Relaxed point defects in HfGePd (F-43m)

Each is one defect in a periodic cell, named by the atoms that it adds and removes. Nearby atoms may have rearranged, and its site needn't be the most stable one. Unless it was free, the lattice is the bulk crystal's, which may come from another functional.

One interstitial He atom (Ge16HeHf16Pd16), relaxed in r2SCAN with the lattice free:
49
Lattice="-6.1067 6.1067 6.1066 -6.1065 -6.1066 6.1066 6.1067 6.1066 6.1067" pbc="T T T"
Ge -3.05 -3.051 3.083
Hf -3.047 -0.001 3.086
Ge -3.026 3.032 3.107
Hf 0.007 3.054 3.086
Ge 3.058 3.057 3.083
Pd -4.575 -1.526 4.612
Pd -1.518 1.524 4.616
Pd -4.574 4.581 4.614
Pd 1.532 4.581 4.612
Ge -6.1 -3.05 6.141
Hf -6.1 0.001 6.139
Ge -3.049 -0.001 6.141
Hf -0.002 0.009 6.131
Ge -6.099 3.057 6.14
Hf -3.047 3.054 6.141
Ge 0.008 3.055 6.141
Hf -6.101 6.108 6.14
Ge -3.05 6.105 6.14
Hf 0.005 6.106 6.139
Ge 3.057 6.106 6.141
Pd -7.626 -1.526 7.666
Pd -4.575 1.528 7.665
Pd -7.628 4.581 7.665
Pd -1.521 4.581 7.666
Pd -4.575 7.634 7.665
Pd 1.532 7.632 7.666
Hf -9.146 0.009 9.2
Ge -6.1 -0.001 9.19
Hf -3.05 0.002 9.192
Ge -0.016 0.022 9.214
Hf -6.102 3.054 9.191
Ge -3.05 3.057 9.191
Hf 0.005 3.056 9.192
Ge -6.099 6.105 9.191
Hf -3.048 6.108 9.191
Ge 0.008 6.106 9.19
Hf -0.002 9.153 9.2
Pd -7.631 1.525 10.716
Pd -1.524 1.531 10.722
Pd -4.575 4.581 10.717
Pd -1.518 7.638 10.715
Ge -6.122 3.033 12.224
Hf -3.04 3.046 12.238
Hf -9.156 3.054 12.245
Ge -3.026 6.129 12.224
Hf -3.048 9.163 12.245
Pd -7.63 4.581 13.772
He -4.574 4.581 13.772
Pd -4.575 7.636 13.772
